Relaxed point defects in Ni8GeSi7 (P-1)

Each is one defect in a periodic cell, named by the atoms that it adds and removes. Nearby atoms may have rearranged, and its site needn't be the most stable one. Unless it was free, the lattice is the bulk crystal's, which may come from another functional.

One interstitial P atom (Ge4Ni32PSi28), relaxed in r2SCAN with the lattice free:
65
Lattice="-4.1416 3.8538 -6.873 8.2972 -7.7121 -0.0086 -6.9329 -7.4386 0.005" pbc="T T T"
Ni -4.403 -6.288 -6.074
Si -5.943 -3.465 -6.05
Ni 1.286 -1.208 -6.061
Ni -6.287 -1.112 -6.124
Ni -5.036 1.287 -6.074
Si -2.409 -10.192 -6.041
Ni -0.432 -8.555 -6
Si -2.25 -7.174 -6.041
Si 1.018 -6.624 -6.036
Si -6.662 -6.494 -6.026
Ni -2.149 -4.911 -6.038
Ni -9.755 -4.744 -6.027
Si 1.317 -3.482 -6.038
P -8.231 -2.945 -6.015
Si -3.157 -2.746 -6.037
Ni -0.893 -2.607 -6.022
Si -2.809 0.392 -6.037
Ni 1.624 -5.066 -4.372
Ni 2.9 -2.793 -4.401
Ge -4.173 -7.885 -4.3
Ni -0.622 -6.432 -4.349
Ni -5.97 -4.982 -4.321
Si 3.91 -4.903 -4.345
Si -3.707 -4.754 -4.323
Si -0.613 -4.159 -4.343
Ni -4.696 -2.624 -4.325
Ni -2.519 -1.177 -4.316
Si -0.266 -1.048 -4.317
Ge -4.824 -0.302 -4.33
Ni -1.289 1.087 -4.306
Ni -1.962 -8.713 -4.126
Si -8.195 -4.132 -4.112
Si 0.344 -8.534 -3.962
Ge 2.033 -10.997 -2.646
Si -2.54 -10.379 -2.612
Si 5.492 -7.349 -2.586
Si -6.685 -6.482 -2.558
Si 0.992 -6.535 -2.601
Ni 3.272 -6.437 -2.554
Ni -4.41 -6.283 -2.594
Ni 5.429 -5.072 -2.596
Ni -2.098 -4.893 -2.645
Ge 1.365 -3.482 -2.607
Si -3.161 -2.701 -2.585
Ni -0.908 -2.598 -2.602
Ni -0.294 -10.186 -2.542
Ni 2.011 -8.699 -2.493
Si -2.147 -7.131 -2.54
Ni 1.234 -1.154 -2.546
Si -4.028 -7.967 -1.06
Si -3.756 -4.674 -1.149
Ni 2.161 -12.581 -0.983
Si -0.007 -11.747 -0.869
Ni 5.76 -8.888 -0.866
Ni -1.835 -8.799 -0.929
Si 0.415 -8.579 -0.862
Ni -0.595 -6.425 -0.911
Si 3.874 -4.9 -0.865
Si -0.637 -4.151 -0.865
Ni 3.552 -10.282 -0.809
Si 3.559 -8.002 -0.848
Ni 6.982 -6.592 -0.848
Ni 1.604 -5.052 -0.831
Ni 2.88 -2.758 -0.846
Si -0.269 -1.003 -0.844
